Relaxed crystal structures

CaLaAg4 (Imm2), relaxed in r2SCAN:
{"group": "Imm2", "cell": {"a": 4.775, "b": 7.388, "c": 8.086}, "sites": [["Ca", "2a", 0, 0, 0], ["La", "2b", 0, 0.5, 0.088], ["Ag", "4d", 0, 0.198, 0.3779], ["Ag", "4d", 0, 0.3007, 0.7067]]}

CaTaB4 (Pbam), relaxed in r2SCAN:
{"group": "Pbam", "cell": {"a": 6.169, "b": 11.964, "c": 3.59}, "sites": [["Ca", "4g", 0.1261, 0.1521, 0], ["Ta", "4g", 0.1335, 0.4134, 0], ["B", "4h", 0.2973, 0.3128, 0.5], ["B", "4h", 0.3674, 0.4667, 0.5], ["B", "4h", 0.3852, 0.0473, 0.5], ["B", "4h", 0.4812, 0.1939, 0.5]]}

CaPdCu4 (P-6m2), relaxed in r2SCAN:
{"group": "P-6m2", "cell": {"a": 5.067, "c": 4.134}, "sites": [["Ca", "1a", 0, 0, 0], ["Pd", "1c", "1/3", "2/3", 0], ["Cu", "1e", "2/3", "1/3", 0], ["Cu", "3k", 0.5038, 0.4962, 0.5]]}

CaPdCu4 (Cmmm), relaxed in r2SCAN:
{"group": "Cmmm", "cell": {"a": 4.933, "b": 9.253, "c": 4.018}, "sites": [["Ca", "2a", 0, 0, 0], ["Pd", "2c", 0.5, 0, 0.5], ["Cu", "4f", 0.25, 0.25, 0.5], ["Cu", "4i", 0, 0.3201, 0]]}

SrCaAl4 (Imm2), relaxed in r2SCAN:
{"group": "Imm2", "cell": {"a": 4.724, "b": 7.749, "c": 7.843}, "sites": [["Ca", "2a", 0, 0, 0], ["Sr", "2b", 0, 0.5, 0.0956], ["Al", "4d", 0, 0.1829, 0.3788], ["Al", "4d", 0, 0.3158, 0.701]]}

SrCaAl4 (Imm2), relaxed in PBEsol:
{"group": "Imm2", "cell": {"a": 4.687, "b": 7.631, "c": 7.818}, "sites": [["Ca", "2a", 0, 0, 0], ["Sr", "2b", 0, 0.5, 0.0942], ["Al", "4d", 0, 0.1855, 0.3795], ["Al", "4d", 0, 0.3137, 0.7026]]}
